Relaxed structures: CaPdBN

In CaPdBN, every Ca atom was replaced by Mg, Ba or Pb. Each began in the structure of CaPdBN, and the atoms and the lattice relaxed within its symmetry.

CaPdBN (P4/nmm), relaxed in r2SCAN (VASP):
{"group": "P4/nmm", "origin": 2, "cell": {"a": 3.76, "c": 7.653}, "sites": [["B", "2c", 0.25, 0.25, 0.1688], ["Ca", "2c", 0.25, 0.25, 0.6589], ["N", "2c", 0.25, 0.25, 0.3464], ["Pd", "2a", 0.25, 0.75, 0]]}

CaPdBN (P4/nmm), relaxed in PBEsol (VASP):
{"group": "P4/nmm", "origin": 2, "cell": {"a": 3.729, "c": 7.592}, "sites": [["B", "2c", 0.25, 0.25, 0.1661], ["Ca", "2c", 0.25, 0.25, 0.6577], ["N", "2c", 0.25, 0.25, 0.3466], ["Pd", "2a", 0.25, 0.75, 0]]}

MgPdBN (P4/nmm), unstable to distortion according to a learned potential, relaxed in PBEsol (VASP):
{"group": "P4/nmm", "origin": 2, "cell": {"a": 3.659, "c": 7.112}, "sites": [["B", "2c", 0.25, 0.25, 0.1785], ["Mg", "2c", 0.25, 0.25, 0.6531], ["N", "2c", 0.25, 0.25, 0.3685], ["Pd", "2a", 0.25, 0.75, 0]]}

BaPdBN (P4/nmm), relaxed in PBEsol (VASP):
{"group": "P4/nmm", "origin": 2, "cell": {"a": 3.996, "c": 7.98}, "sites": [["B", "2c", 0.25, 0.25, 0.1405], ["Ba", "2c", 0.25, 0.25, 0.6696], ["N", "2c", 0.25, 0.25, 0.3122], ["Pd", "2a", 0.25, 0.75, 0]]}

PbPdBN (P4/nmm), unstable to distortion according to a learned potential, relaxed in PBEsol (VASP):
{"group": "P4/nmm", "origin": 2, "cell": {"a": 3.867, "c": 7.779}, "sites": [["B", "2c", 0.25, 0.25, 0.1449], ["N", "2c", 0.25, 0.25, 0.3223], ["Pb", "2c", 0.25, 0.25, 0.6682], ["Pd", "2a", 0.25, 0.75, 0]]}

BaPdBN (P4/nmm), held on the lattice of CaPdBN, relaxed in r2SCAN (VASP):
{"group": "P4/nmm", "origin": 2, "cell": {"a": 3.77, "c": 7.608}, "sites": [["B", "2c", 0.25, 0.25, 0.1387], ["Ba", "2c", 0.25, 0.25, 0.6569], ["N", "2c", 0.25, 0.25, 0.3161], ["Pd", "2a", 0.25, 0.75, 0]]}

BaPdBN (P4/nmm), held on the lattice of CaPdBN, relaxed in PBEsol (VASP):
{"group": "P4/nmm", "origin": 2, "cell": {"a": 3.738, "c": 7.562}, "sites": [["B", "2c", 0.25, 0.25, 0.1381], ["Ba", "2c", 0.25, 0.25, 0.6558], ["N", "2c", 0.25, 0.25, 0.3172], ["Pd", "2a", 0.25, 0.75, 0]]}
